Relaxed point defects in Sn4SeBr6 (Cm)

Each is one defect in a periodic cell, named by the atoms that it adds and removes. Nearby atoms may have rearranged, and its site needn't be the most stable one. Unless it was free, the lattice is the bulk crystal's, which may come from another functional.

One Br vacancy (Br29Se5Sn20, charge +1), loosely relaxed in r2SCAN+rVV10:
54
Lattice="-5.0556 0 8.6178 -9.295 10.4302 0.0564 -9.295 -10.4302 0.0564" pbc="T T T"
Sn -9.2 -6.226 0.104
Sn -4.362 -4.177 0.137
Sn -9.231 2.178 0.059
Sn -4.341 4.184 0.144
Sn -9.197 6.227 0.112
Br -12.077 -4.268 1.202
Br -2.84 -2.102 1.204
Br -2.826 2.112 1.204
Br -12.095 4.274 1.2
Br -6.53 -6.278 1.375
Br -6.577 -2.075 1.448
Br -15.792 -0.003 1.446
Br -6.587 2.085 1.437
Br -6.515 6.276 1.383
Br -9.239 -0.002 3.031
Br -9.026 -4.238 3.141
Br -9.044 4.239 3.136
Br -18.324 -2.118 3.182
Br -18.321 2.118 3.201
Br -14.165 -6.282 3.949
Br -4.721 -0.007 3.899
Br -14.083 -2.062 4
Br -14.099 2.049 4.03
Br -14.176 6.268 3.957
Sn -12.204 -8.313 4.391
Sn -12.207 8.286 4.365
Sn -7.79 -2.054 4.53
Sn -7.802 2.061 4.526
Sn -12.312 -4.18 4.639
Sn -12.317 4.159 4.645
Sn -16.981 -4.084 4.699
Sn -16.935 0.002 4.748
Sn -12.175 -0.009 4.71
Sn -16.988 4.085 4.727
Br -19.628 -0.008 5.936
Br -10.282 -2.087 6.005
Br -10.297 2.089 6.013
Br -10.225 6.224 6.05
Br -10.241 -6.225 6.064
Br -7.254 0.015 6.718
Br -16.575 -6.351 6.787
Br -16.579 6.369 6.796
Br -16.648 -1.966 6.859
Br -16.659 1.963 6.873
Se -13.17 -8.323 7.185
Se -13.254 -4.187 7.235
Se -13.273 4.19 7.233
Se -13.173 8.317 7.177
Se -13.135 0 7.306
Sn -19.902 -2.158 8.364
Sn -19.904 2.153 8.38
Sn -5.057 -0.007 8.53
Sn -10.51 0.004 8.563
Sn -14.288 -2.182 8.672

One Br vacancy (Br29Se5Sn20, charge -1), relaxed in r2SCAN+rVV10:
54
Lattice="-5.0556 0 8.6178 -9.295 10.4302 0.0564 -9.295 -10.4302 0.0564" pbc="T T T"
Sn -14.089 2.116 0.138
Sn -14.102 -2.122 0.246
Sn -18.355 0.005 0.189
Br -3.031 -2.067 0.983
Br -3.03 2.085 0.995
Br -12.28 4.164 1.099
Br -12.291 -4.188 1.159
Br -12.249 0.022 1.223
Br -6.555 -2.075 1.314
Br -6.557 2.096 1.325
Br -6.522 -6.316 1.356
Br -6.561 6.29 1.363
Br -15.834 0.016 1.589
Br -9.21 -8.288 3.018
Br -9.222 8.263 3.001
Br -9.08 -4.212 3.091
Br -9.083 0.014 3.085
Br -9.087 4.214 3.113
Br -4.858 -0.012 3.854
Br -14.303 -6.187 4.018
Br -14.088 -2.133 3.988
Br -14.07 2.131 4.014
Br -14.276 6.195 3.954
Sn -7.716 -2.099 4.541
Sn -7.718 2.11 4.55
Sn -12.381 -4.348 4.576
Sn -12.28 -0.002 4.593
Sn -12.362 4.344 4.561
Sn -12.043 -8.747 4.723
Sn -17.01 -4.143 4.709
Sn -17.002 4.14 4.69
Sn -12.057 8.699 4.725
Sn -18.204 -0.025 4.896
Br -10.226 -2.109 6.016
Br -10.239 2.118 6.014
Br -10.22 -6.318 6.091
Br -10.232 6.326 6.11
Br -7.286 0.009 6.661
Br -16.677 1.969 6.732
Br -16.63 6.245 6.743
Br -16.632 -6.217 6.774
Br -16.69 -1.985 6.769
Se -13.123 -4.187 7.24
Se -13.108 0.001 7.224
Se -13.144 4.201 7.21
Se -13.044 -8.434 7.264
Se -13.04 8.437 7.277
Sn -9.822 0.009 8.472
Sn -14.147 -6.307 8.606
Sn -9.836 -4.118 8.576
Sn -14.208 -2.079 8.611
Sn -14.2 2.092 8.595
Sn -9.825 4.13 8.56
Sn -14.176 6.303 8.593

One Br vacancy (Br29Se5Sn20, charge -2, atomic moments summing to 0.6 μB), loosely relaxed in r2SCAN+rVV10:
54
Lattice="-5.0556 0 8.6178 -9.295 10.4302 0.0564 -9.295 -10.4302 0.0564" pbc="T T T"
Sn -4.357 -4.203 0.039
Sn -9.033 -6.296 0.128
Sn -4.385 4.203 0.064
Sn -9.043 6.299 0.112
Br -2.992 -2.06 1.11
Br -2.994 2.063 1.133
Br -12.061 -4.382 1.244
Br -12.272 0.027 1.193
Br -12.046 4.375 1.228
Br -6.622 -2.083 1.354
Br -6.642 2.072 1.358
Br -6.56 6.225 1.438
Br -6.529 -6.208 1.451
Br -15.833 0.007 1.58
Br -9.117 -8.287 2.99
Br -9.137 8.269 3.002
Br -9.065 -4.142 3.097
Br -9.141 -0.003 3.113
Br -9.067 4.152 3.117
Br -4.991 -0.008 3.896
Br -14.167 -6.343 4.034
Br -14.031 -2.142 3.971
Br -14.005 2.132 4.013
Br -14.106 6.372 4.014
Sn -16.974 -4.064 4.338
Sn -16.985 4.068 4.339
Sn -12.256 -0.015 4.426
Sn -12.141 -8.692 4.614
Sn -12.293 -4.36 4.64
Sn -12.188 8.656 4.626
Sn -7.744 -2.063 4.655
Sn -7.746 2.083 4.669
Sn -12.238 4.344 4.663
Sn -18.432 0.004 5.652
Br -10.266 -6.378 5.926
Br -10.273 -2.107 5.996
Br -10.293 2.101 5.996
Br -10.238 6.372 5.969
Br -16.625 -1.928 6.678
Br -7.292 0.012 6.735
Br -16.652 1.937 6.662
Br -16.602 -6.294 6.78
Br -16.584 6.288 6.751
Se -13.284 -4.189 7.212
Se -13.116 -0.009 7.183
Se -13.258 4.189 7.214
Se -13.006 -8.446 7.258
Se -12.993 8.452 7.268
Sn -19.321 -1.629 8.442
Sn -10.479 -0.004 8.45
Sn -19.424 1.672 8.411
Sn -14.262 -2.106 8.633
Sn -14.257 2.097 8.613
Sn -23.54 -0.004 8.722

One Se vacancy (Br30Se4Sn20, charge +2), relaxed in r2SCAN+rVV10:
54
Lattice="-5.0556 0 8.6178 -9.295 10.4302 0.0564 -9.295 -10.4302 0.0564" pbc="T T T"
Sn -9.211 -6.407 0.056
Sn -18.398 -0.009 0.141
Sn -9.221 6.4 0.057
Sn -4.391 0.011 0.263
Sn -9.937 -2.498 0.517
Sn -9.892 2.482 0.472
Br -11.98 -4.118 1.179
Br -2.79 -2.046 1.236
Br -12.088 -0.024 1.197
Br -2.779 2.055 1.233
Br -11.936 4.098 1.178
Br -6.654 -1.899 1.26
Br -6.621 1.939 1.299
Br -6.483 -6.287 1.41
Br -6.488 6.287 1.415
Br -15.737 -0.001 1.456
Br -9.002 -4.191 3.128
Br -9.077 0.005 3.111
Br -18.264 -2.088 3.192
Br -18.256 2.093 3.195
Br -9.002 4.183 3.159
Br -4.773 -0.006 3.844
Br -14.097 -6.3 3.933
Sn -12.017 -0.01 3.926
Br -14.091 6.284 3.948
Br -14.045 -2.075 4.034
Br -14.025 2.059 4.009
Sn -12.187 -8.346 4.322
Sn -12.186 8.331 4.318
Sn -16.913 -0.002 4.575
Sn -12.277 4.157 4.648
Sn -12.297 -4.181 4.676
Sn -7.717 -2.137 4.681
Sn -7.713 2.145 4.685
Sn -16.905 -4.165 4.784
Sn -16.904 4.177 4.769
Br -10.215 -6.269 5.988
Br -10.309 -2.04 6.015
Br -19.484 0.001 6.011
Br -10.292 2.037 6.034
Br -10.218 6.267 5.987
Br -16.573 -6.293 6.823
Br -16.525 -2.03 6.805
Br -7.198 -0.007 6.791
Br -16.517 2.057 6.793
Br -16.578 6.316 6.816
Se -13.071 -8.389 7.179
Se -13.066 8.383 7.18
Se -13.283 4.195 7.345
Se -13.296 -4.187 7.353
Sn -19.745 -2.139 8.345
Sn -19.745 2.145 8.339
Sn -10.683 -3.969 8.44
Sn -10.671 3.992 8.441

One Se vacancy (Br30Se4Sn20, charge -2), loosely relaxed in r2SCAN+rVV10:
54
Lattice="-5.0556 0 8.6178 -9.295 10.4302 0.0564 -9.295 -10.4302 0.0564" pbc="T T T"
Sn -13.814 -2.122 0.088
Sn -4.26 -0.021 0.14
Sn -13.783 2.089 0.099
Sn -18.403 -0.085 0.153
Sn -9.187 1.956 0.167
Br -2.829 2.053 1.129
Br -12.253 -4.033 1.164
Br -2.8 -2.055 1.18
Br -6.674 -1.894 1.195
Br -12.267 0.016 1.235
Br -12.266 4.025 1.244
Br -6.623 -6.249 1.394
Br -6.544 2.018 1.406
Br -6.621 6.235 1.38
Br -15.874 -0.041 1.495
Br -9.127 -4.162 3.075
Br -18.413 2.078 3.122
Br -18.383 -2.145 3.159
Br -9.158 0.09 3.196
Br -9.081 4.179 3.23
Br -4.805 -0.079 3.909
Br -14.159 -6.277 3.956
Br -14.178 -2.112 4.02
Br -14.389 2.173 4.039
Br -14.054 6.142 3.973
Sn -17.007 -0.029 4.403
Sn -7.81 -2.097 4.493
Sn -12.323 3.949 4.466
Sn -12.361 -4.229 4.619
Sn -7.718 2.107 4.593
Sn -17.033 4.203 4.627
Sn -12.24 -8.409 4.699
Sn -12.229 8.283 4.677
Sn -16.942 -4.177 4.769
Sn -12.439 -0.005 5.324
Br -10.272 -6.323 5.99
Br -10.33 -2.048 6.013
Br -19.613 -0.004 5.994
Br -10.23 6.254 6.062
Br -10.17 2.044 6.2
Br -7.257 -0.094 6.697
Br -16.648 6.249 6.715
Br -16.61 -6.218 6.804
Br -16.621 -1.974 6.762
Br -16.618 2.064 6.817
Se -13.243 -8.434 7.228
Se -13.258 -4.224 7.218
Se -13.105 4.084 7.187
Se -13.211 8.272 7.235
Sn -13.8 -0.869 7.865
Sn -10.759 -4.138 8.385
Sn -10.504 4.147 8.448
Sn -14.289 -6.342 8.595
Sn -14.291 6.163 8.572

One Se vacancy (Br30Se4Sn20, charge -1, atomic moments summing to 0.5 μB), loosely relaxed in r2SCAN+rVV10:
54
Lattice="-5.0556 0 8.6178 -9.295 10.4302 0.0564 -9.295 -10.4302 0.0564" pbc="T T T"
Sn -13.739 -2.147 0.093
Sn -4.24 -0.01 0.123
Sn -13.81 2.1 0.13
Sn -18.365 -0.045 0.181
Sn -9.352 1.906 0.407
Br -6.822 -1.835 1.022
Br -2.82 2.035 1.148
Br -12.199 -4.063 1.17
Br -2.853 -2.067 1.185
Br -12.215 0.027 1.247
Br -12.251 4.017 1.285
Br -6.604 -6.27 1.383
Br -6.603 1.995 1.392
Br -6.613 6.254 1.381
Br -15.839 -0.014 1.518
Br -9.058 -4.197 3.097
Br -18.401 2.114 3.143
Br -18.39 -2.132 3.163
Br -9.149 0.057 3.163
Br -9.092 4.199 3.21
Br -14.195 -6.323 3.948
Br -4.835 -0.068 3.886
Br -14.129 -2.194 3.972
Br -14.137 6.206 3.986
Br -14.207 2.079 4.106
Sn -17.063 -0.002 4.439
Sn -7.743 -2.122 4.515
Sn -12.321 -4.338 4.575
Sn -7.752 2.123 4.628
Sn -12.338 4.064 4.578
Sn -12.267 -8.431 4.675
Sn -17.005 4.221 4.677
Sn -12.252 8.303 4.673
Sn -16.977 -4.181 4.775
Sn -12.321 -0.181 5.002
Br -10.234 -6.329 6.03
Br -10.296 -2.106 5.981
Br -19.585 -0.005 6.003
Br -10.285 2.029 6.097
Br -10.248 6.286 6.086
Br -7.267 -0.074 6.694
Br -16.663 6.293 6.743
Br -16.663 -6.247 6.804
Br -16.529 -1.983 6.802
Br -16.57 2.054 6.86
Se -13.234 -8.41 7.222
Se -13.241 -4.204 7.172
Se -13.199 8.311 7.243
Se -13.223 4.063 7.292
Sn -13.703 -0.706 7.683
Sn -10.756 -4.146 8.367
Sn -10.621 4.133 8.459
Sn -14.291 -6.31 8.576
Sn -14.307 6.259 8.616

One Se vacancy (Br30Se4Sn20, charge -3, atomic moments summing to 0.5 μB), loosely relaxed in r2SCAN+rVV10:
54
Lattice="-5.0556 0 8.6178 -9.295 10.4302 0.0564 -9.295 -10.4302 0.0564" pbc="T T T"
Sn -4.339 -0.034 0.036
Sn -9.13 2.138 0.126
Br -12.213 -3.977 1.145
Br -2.871 -2.143 1.103
Br -2.779 1.956 1.068
Br -6.63 -6.123 1.197
Br -12.194 0.096 1.201
Br -12.278 4.169 1.189
Br -6.597 -2.04 1.345
Br -15.918 -0.064 1.313
Br -6.646 6.304 1.328
Br -6.482 2.125 1.472
Br -9.152 -4.211 3.035
Br -18.446 -2.106 3.104
Br -18.385 2.105 3.085
Br -9.056 0.244 3.211
Br -9.073 4.168 3.337
Br -14.706 2.2 3.627
Br -14.108 -6.13 3.905
Br -14.221 -2.058 3.89
Br -4.759 -0.097 3.891
Sn -16.633 0.086 4.013
Br -14.23 6.159 3.972
Sn -12.382 -4.018 4.425
Sn -7.807 -2.136 4.506
Sn -7.454 2.237 4.52
Sn -16.992 -4.07 4.641
Sn -16.921 4.262 4.582
Sn -12.414 8.075 4.581
Sn -12.115 -8.489 4.808
Sn -12.258 2.262 4.995
Br -10.281 -1.985 5.867
Br -10.291 -6.289 5.986
Br -19.723 0.036 6.028
Br -10.195 6.332 6.115
Br -9.731 2.099 6.395
Br -16.619 -1.899 6.715
Br -7.24 -0.187 6.673
Br -16.566 2.145 6.727
Br -16.669 6.235 6.708
Br -16.505 -6.002 6.757
Sn -13.04 0.206 6.919
Se -13.001 4.132 7.132
Se -13.47 -8.38 7.171
Se -13.223 -4.098 7.15
Se -13.244 8.3 7.213
Sn -10.598 -4.064 8.257
Sn -10.492 4.242 8.444
Sn -14.207 -1.827 8.524
Sn -14.287 6.206 8.522
Sn -14.332 -6.231 8.585
Sn -18.79 -2.057 8.57
Sn -18.726 2.257 8.629
Sn -14.324 10.353 8.669

One Sn vacancy (Br30Se5Sn19, charge -2), loosely relaxed in r2SCAN+rVV10:
54
Lattice="-5.0556 0 8.6178 -9.295 10.4302 0.0564 -9.295 -10.4302 0.0564" pbc="T T T"
Sn -4.78 -4.14 0.033
Sn -4.769 4.174 0.04
Sn -9.193 -6.235 0.072
Sn -9.19 6.228 0.062
Sn -18.383 -0.006 0.194
Br -12.285 -4.219 1.134
Br -3.02 -2.05 1.086
Br -12.29 0.012 1.087
Br -3.02 2.055 1.089
Br -12.296 4.229 1.137
Br -6.547 -6.214 1.362
Br -6.559 -2.073 1.365
Br -6.557 2.075 1.37
Br -6.538 6.225 1.366
Br -15.806 0.01 1.483
Br -9.183 -8.254 3.037
Br -9.206 8.226 3.036
Br -9.119 -4.14 3.121
Br -9.141 -0.009 3.106
Br -9.121 4.14 3.119
Br -14.094 -6.32 3.998
Br -14.094 -2.138 3.96
Br -4.809 -0.013 3.979
Br -14.096 2.125 3.984
Br -14.091 6.303 4.005
Sn -12.292 -4.216 4.612
Sn -17.049 -3.945 4.567
Sn -7.755 -2.121 4.594
Sn -7.762 2.118 4.588
Sn -17.052 3.947 4.554
Sn -12.284 4.2 4.618
Sn -12.31 -0.008 4.676
Sn -12.196 8.39 4.743
Sn -12.206 -8.411 4.751
Br -10.281 -2.082 6.035
Br -10.284 2.073 6.029
Br -10.257 -6.284 6.065
Br -10.253 6.275 6.08
Br -19.629 -0.004 6.212
Br -16.642 -1.993 6.687
Br -7.332 0.005 6.727
Br -16.638 2.006 6.693
Br -16.645 -6.271 6.758
Br -16.64 6.27 6.762
Se -13.162 -4.173 7.22
Se -13.148 4.165 7.226
Se -13.174 -8.328 7.315
Se -13.163 -0.001 7.254
Se -13.15 8.324 7.319
Sn -14.339 -2.112 8.549
Sn -19.168 -1.996 8.567
Sn -9.865 0.014 8.633
Sn -19.133 2.033 8.568
Sn -14.337 2.105 8.554

One interstitial Br atom (Br31Se5Sn20, charge +1), loosely relaxed in r2SCAN+rVV10:
56
Lattice="-5.0556 0 8.6178 -9.295 10.4302 0.0564 -9.295 -10.4302 0.0564" pbc="T T T"
Sn -9.304 -6.215 0.145
Sn -9.319 -1.959 0.119
Sn -9.367 6.053 0.139
Sn -9.341 10.329 0.153
Br -3.022 -2.014 1.025
Br -12.298 -4.284 1.096
Br -10.323 2.038 1.118
Br -2.968 2.058 1.094
Br -12.545 -0.46 1.266
Br -12.495 4.614 1.334
Br -6.696 -6.275 1.43
Br -6.608 -2.032 1.387
Br -6.575 2.06 1.382
Br -6.626 6.124 1.412
Br -16.022 -0.04 1.499
Br -9.22 -4.166 3.118
Br -9.261 8.271 3.103
Br -9.081 -0.281 3.226
Br -18.537 2.075 3.177
Br -9.118 4.381 3.227
Br -14.091 2.049 3.8
Br -14.161 -6.301 4.041
Sn -12.281 -0.116 3.979
Br -4.889 -0.031 3.99
Br -14.269 -2.131 4.061
Sn -12.258 4.218 4.061
Br -14.272 6.233 4.086
Sn -7.93 2.056 4.537
Sn -12.327 -8.387 4.612
Sn -7.743 -2.312 4.626
Sn -12.366 -4.193 4.714
Sn -17.062 -3.995 4.657
Sn -17.095 4.062 4.731
Sn -12.394 8.287 4.725
Sn -17.118 0.034 4.756
Br -10.339 2.061 5.907
Br -10.431 -6.286 6.049
Br -10.266 -2.137 6.118
Br -19.732 -0.049 6.117
Br -10.281 6.25 6.112
Br -16.587 -6.33 6.733
Br -7.306 0.047 6.68
Br -16.772 2.048 6.664
Br -16.713 -1.962 6.845
Br -16.728 6.077 6.87
Se -13.181 -0.145 7.017
Se -13.262 4.242 7.013
Se -13.235 -8.379 7.316
Se -13.235 -4.12 7.346
Se -13.277 8.227 7.359
Sn -13.462 2.045 8.169
Sn -10.314 -4.055 8.544
Sn -9.614 -0.074 8.471
Sn -19.901 2.038 8.521
Sn -9.553 4.19 8.488
Sn -19.694 -2.28 8.61

One interstitial Sn atom (Br30Se5Sn21, charge +2), loosely relaxed in r2SCAN+rVV10:
56
Lattice="-5.0556 0 8.6178 -9.295 10.4302 0.0564 -9.295 -10.4302 0.0564" pbc="T T T"
Sn -4.532 -4.135 0.106
Sn -9.316 -2.074 0.101
Sn -9.238 2.053 0.117
Sn -9.214 6.282 0.13
Sn -18.602 -0.01 0.157
Sn -13.866 2.069 0.157
Br -12.17 -4.103 0.971
Br -3.047 2.077 1.046
Br -2.853 -2.218 1.216
Br -12.189 4.166 1.215
Br -12.18 0.143 1.281
Br -6.564 -6.271 1.38
Br -6.549 -2.077 1.4
Br -6.583 2.08 1.414
Br -6.527 6.268 1.422
Br -15.868 0.008 1.464
Sn -11.046 -6.23 2.191
Br -8.951 -4.092 3.134
Br -18.364 -2.116 3.216
Br -9.083 -0.018 3.15
Br -18.326 2.025 3.212
Br -9.049 4.209 3.157
Br -4.771 0.008 3.921
Br -14.2 -6.244 4.034
Br -14.042 -2.131 3.991
Br -14.143 2.078 4.022
Br -14.142 6.252 3.992
Sn -12.245 -0.017 4.372
Sn -12.234 8.334 4.389
Sn -7.653 -1.913 4.644
Sn -12.276 4.163 4.588
Sn -12.299 -8.307 4.688
Sn -12.224 -4.214 4.724
Sn -16.992 -0.135 4.704
Sn -7.668 2.175 4.701
Sn -17.003 4.181 4.701
Sn -16.952 -4.23 4.785
Br -10.274 -2.135 6.037
Br -10.312 2.1 5.995
Br -10.303 6.248 6.018
Br -10.203 -6.252 6.105
Br -19.588 0.038 6.062
Br -16.637 -6.282 6.792
Br -16.641 -2.025 6.838
Br -7.32 0.017 6.754
Br -16.581 2.067 6.83
Br -16.549 6.278 6.842
Se -13.192 -0.015 7.225
Se -13.191 8.363 7.232
Se -13.196 -8.379 7.274
Se -13.221 -4.14 7.27
Se -13.168 4.171 7.265
Sn -19.859 -1.997 8.44
Sn -10.563 -0.078 8.374
Sn -10.437 4.156 8.351
Sn -13.994 -6.264 8.586

One interstitial Sn atom (Br30Se5Sn21, charge +1, atomic moments summing to 0.6 μB), loosely relaxed in r2SCAN+rVV10:
56
Lattice="-5.0556 0 8.6178 -9.295 10.4302 0.0564 -9.295 -10.4302 0.0564" pbc="T T T"
Sn -4.59 -4.174 0.068
Sn -9.234 -2.114 0.056
Sn -9.242 2.043 0.109
Sn -13.954 2.098 0.135
Sn -9.219 6.287 0.119
Br -12.256 -4.114 1.08
Br -3.108 2.111 1.149
Br -2.877 -2.216 1.217
Br -12.201 4.16 1.184
Br -12.207 0.145 1.286
Br -6.534 -6.27 1.376
Br -6.544 -2.084 1.392
Br -6.607 2.087 1.418
Br -6.556 6.262 1.411
Br -15.866 0.015 1.453
Sn -10.992 -6.215 2.309
Br -8.934 -4.068 3.181
Br -18.351 -2.136 3.214
Br -9.075 0.003 3.158
Br -9.071 4.21 3.157
Br -18.3 2.017 3.255
Br -4.862 -0.036 3.913
Br -14.177 -2.077 4.001
Br -14.121 2.068 4.024
Br -14.135 6.268 3.999
Br -14.334 -6.249 4.068
Sn -12.276 -0.06 4.33
Sn -12.261 8.371 4.345
Sn -12.3 -8.271 4.591
Sn -12.281 -4.256 4.625
Sn -12.269 4.171 4.62
Sn -7.629 -1.877 4.672
Sn -16.95 -0.183 4.735
Sn -7.659 2.19 4.684
Sn -16.977 4.175 4.732
Sn -16.943 -4.233 4.757
Br -10.332 2.103 5.995
Br -10.31 6.245 6.03
Br -10.235 -2.098 6.071
Br -19.553 0.005 6.07
Br -10.13 -6.235 6.158
Br -16.678 -6.282 6.831
Br -7.31 0.078 6.771
Br -16.558 2.039 6.822
Br -16.526 6.307 6.838
Br -16.648 -2.078 6.864
Se -13.068 -8.426 7.216
Se -13.103 -4.118 7.231
Se -13.177 -0.008 7.212
Se -13.171 8.351 7.222
Se -13.158 4.167 7.28
Sn -10.541 -0.082 8.341
Sn -19.828 -2.001 8.41
Sn -10.396 4.152 8.394
Sn -14.055 -6.282 8.504
Sn -23.581 0.02 8.719

Br in place of one Se atom (Br31Se4Sn20, charge +1), loosely relaxed in r2SCAN+rVV10:
55
Lattice="-5.0556 0 8.6178 -9.295 10.4302 0.0564 -9.295 -10.4302 0.0564" pbc="T T T"
Sn -18.377 0 0.141
Sn -9.17 -2.225 0.186
Sn -9.163 2.198 0.175
Br -12.363 -4.214 1.097
Br -2.934 -2.077 1.106
Br -2.931 2.075 1.104
Br -12.364 4.228 1.103
Br -12.262 0.006 1.18
Br -6.582 -2.036 1.325
Br -6.578 2.036 1.329
Br -6.568 -6.207 1.388
Br -6.568 6.213 1.393
Br -15.818 0.01 1.479
Br -9.164 0.001 3.01
Br -9.16 -4.199 3.071
Br -9.157 4.195 3.076
Br -18.385 -2.095 3.201
Br -18.385 2.096 3.2
Br -14.102 -2.099 3.944
Br -14.137 -6.31 3.99
Sn -12.155 -0.007 3.992
Br -4.812 -0.013 3.957
Br -14.097 2.085 3.956
Br -14.14 6.293 4.013
Sn -12.277 -8.373 4.636
Sn -12.3 -4.198 4.613
Sn -7.829 -2.156 4.567
Sn -7.824 2.153 4.56
Sn -12.291 4.183 4.627
Sn -12.277 8.347 4.645
Sn -17.026 -4.12 4.733
Sn -17.049 0.001 4.726
Sn -17.029 4.122 4.725
Br -10.312 -2.062 5.972
Br -10.306 2.059 5.976
Br -10.248 -6.238 6.086
Br -19.545 0 6.125
Br -10.242 6.232 6.093
Br -7.26 -0.001 6.7
Br -16.641 -6.312 6.751
Br -16.636 -2.101 6.803
Br -16.629 2.118 6.8
Br -16.643 6.317 6.754
Br -13.391 -0.01 7.212
Se -13.035 -8.35 7.305
Se -13.141 -4.193 7.257
Se -13.124 4.188 7.274
Se -13.03 8.347 7.314
Sn -14.264 -6.288 8.613
Sn -9.998 -4.123 8.595
Sn -9.468 0.006 8.575
Sn -10.005 4.143 8.601
Sn -14.257 6.282 8.625
Sn -19.362 -2.197 8.664
Sn -19.356 2.233 8.651

Br in place of one Sn atom (Br31Se5Sn19, charge +1), loosely relaxed in r2SCAN+rVV10:
55
Lattice="-5.0556 0 8.6178 -9.295 10.4302 0.0564 -9.295 -10.4302 0.0564" pbc="T T T"
Br -10.508 -2.082 0.101
Sn -9.295 6.13 0.146
Sn -9.37 -10.34 0.238
Sn -9.321 -5.958 0.193
Br -3.11 2.06 0.981
Br -2.948 -2.019 1.064
Br -12.147 4.222 1.068
Br -12.566 0.308 1.188
Br -12.402 -4.565 1.286
Br -6.624 -2.073 1.3
Br -6.642 2.055 1.336
Br -6.636 6.271 1.441
Br -6.626 -6.134 1.493
Br -16.077 0.092 1.587
Br -9.456 -8.119 2.899
Br -9.089 0.075 3.033
Br -9.053 -4.248 3.162
Br -18.445 -2.088 3.162
Br -9.065 4.365 3.214
Sn -12.144 0.066 3.85
Br -13.917 -2.191 3.919
Br -14.331 -6.24 4.013
Br -4.853 0.048 3.975
Br -14.025 2.207 3.987
Br -14.155 6.359 4.005
Sn -12.214 -4.366 4.131
Sn -17.083 3.831 4.406
Sn -7.767 -2.116 4.558
Sn -7.719 2.151 4.565
Sn -17.017 -4.098 4.666
Sn -12.313 4.285 4.661
Sn -12.312 8.425 4.721
Sn -12.36 -8.294 4.835
Br -17.127 -0.491 4.897
Br -10.197 -2.107 5.921
Br -10.203 2.16 5.963
Br -10.1 -6.404 6.133
Br -10.199 6.458 6.169
Br -20.068 0.134 6.327
Br -16.518 1.308 6.496
Br -7.289 0.051 6.68
Br -16.516 6.282 6.716
Br -16.647 -6.174 6.797
Se -12.8 0.151 6.898
Se -12.894 -4.412 7.018
Se -13.249 4.135 7.248
Se -13.293 8.346 7.388
Se -13.35 -8.165 7.455
Sn -13.272 -2.102 7.877
Sn -9.741 0.051 8.373
Sn -9.405 -4.246 8.485
Sn -14.176 1.878 8.527
Sn -20.004 -1.962 8.575
Sn -19.862 2.151 8.63
Sn -9.959 4.107 8.561

Br in place of one Sn atom (Br31Se5Sn19, charge -1), loosely relaxed in r2SCAN+rVV10:
55
Lattice="-5.0556 0 8.6178 -9.295 10.4302 0.0564 -9.295 -10.4302 0.0564" pbc="T T T"
Sn -9.002 -6.157 0.089
Sn -4.438 -4.093 0.11
Sn -4.367 4.145 0.111
Sn -9.159 6.21 0.058
Sn -14.007 1.993 0.437
Br -12.107 -4.33 1.21
Br -2.922 -2.186 1.208
Br -2.978 2.024 1.153
Br -12.13 4.248 1.223
Br -12.148 0.063 1.291
Br -6.624 -2.08 1.436
Br -15.913 0.041 1.38
Br -6.646 2.024 1.414
Br -6.532 6.206 1.457
Br -6.479 -6.178 1.554
Br -9.122 -4.279 3.07
Br -9.132 -0.027 3.139
Br -18.357 2.104 3.142
Br -9.042 4.113 3.133
Br -18.357 -2.153 3.168
Br -14.131 2.044 3.941
Br -14.184 -6.387 3.97
Br -14.086 -2.073 3.961
Br -4.79 0.019 4.108
Br -14.167 6.26 4.054
Sn -12.182 -8.329 4.318
Sn -12.23 -0.04 4.394
Sn -16.986 4.114 4.475
Sn -17.024 -4.215 4.561
Sn -7.761 -2.088 4.633
Sn -12.251 -4.247 4.669
Sn -17.033 -0.087 4.722
Sn -12.251 4.182 4.72
Sn -12.239 8.245 4.719
Sn -7.743 1.909 4.778
Br -10.396 -2.216 5.893
Br -10.267 -6.207 6.011
Br -19.599 -0.017 6.035
Br -10.337 2.116 6.029
Br -10.22 6.159 5.997
Br -7.675 -0.213 6.728
Br -16.562 -6.311 6.816
Br -16.653 -2.06 6.789
Br -16.672 2.01 6.806
Br -16.613 6.288 6.814
Se -12.529 -7.868 7.146
Se -13.259 -4.054 7.225
Se -13.239 0.008 7.185
Se -13.291 4.108 7.231
Se -13.159 8.266 7.282
Br -14.344 -9.252 7.682
Sn -19.973 -2.083 8.516
Sn -10.641 -0.001 8.489
Sn -14.382 -2.068 8.634
Sn -14.343 2.093 8.67

Se in place of one Br atom (Br29Se6Sn20, charge -1), loosely relaxed in r2SCAN+rVV10:
55
Lattice="-5.0556 0 8.6178 -9.295 10.4302 0.0564 -9.295 -10.4302 0.0564" pbc="T T T"
Sn -9.114 -6.22 0.138
Sn -4.397 -4.177 0.063
Sn -4.367 4.165 0.086
Sn -9.153 6.217 0.139
Br -2.903 -2.133 1.115
Br -12.374 0.08 1.123
Br -2.894 2.113 1.107
Br -12.153 -4.266 1.198
Br -12.162 4.243 1.184
Br -6.567 -6.256 1.439
Br -6.576 -2.048 1.399
Br -6.588 2.039 1.397
Br -6.568 6.271 1.427
Br -15.898 0.008 1.459
Br -9.088 -4.158 3.091
Br -9.159 0 3.075
Br -18.42 2.116 3.141
Br -9.083 4.196 3.098
Br -18.416 -2.11 3.153
Br -14.203 -6.266 3.988
Br -14.105 -2.101 3.978
Br -4.735 -0.005 3.977
Br -14.131 2.075 4.026
Br -14.145 6.292 4.027
Sn -12.263 -0.008 4.392
Sn -16.976 4.168 4.413
Sn -16.966 -4.137 4.512
Sn -12.331 -4.275 4.634
Sn -7.756 -2.034 4.613
Sn -7.762 2.066 4.59
Sn -12.123 8.421 4.635
Sn -12.103 -8.414 4.739
Sn -12.325 4.224 4.685
Sn -17.203 -0.004 4.897
Br -10.236 -6.258 6.023
Br -10.277 -2.091 5.963
Br -10.292 2.09 5.966
Br -10.263 6.264 6.017
Se -19.677 0.021 6.162
Br -16.604 -6.269 6.746
Br -7.305 0.013 6.684
Br -16.619 -2.098 6.787
Br -16.615 2.121 6.79
Br -16.586 6.302 6.758
Se -13.214 -4.167 7.24
Se -13.12 -0.009 7.18
Se -13.131 -8.331 7.307
Se -13.241 4.16 7.265
Se -13.128 8.346 7.274
Sn -19.7 -1.984 8.398
Sn -10.504 -0.006 8.457
Sn -19.348 1.886 8.463
Sn -14.323 -10.398 8.65
Sn -14.285 -2.106 8.626
Sn -14.284 2.07 8.652
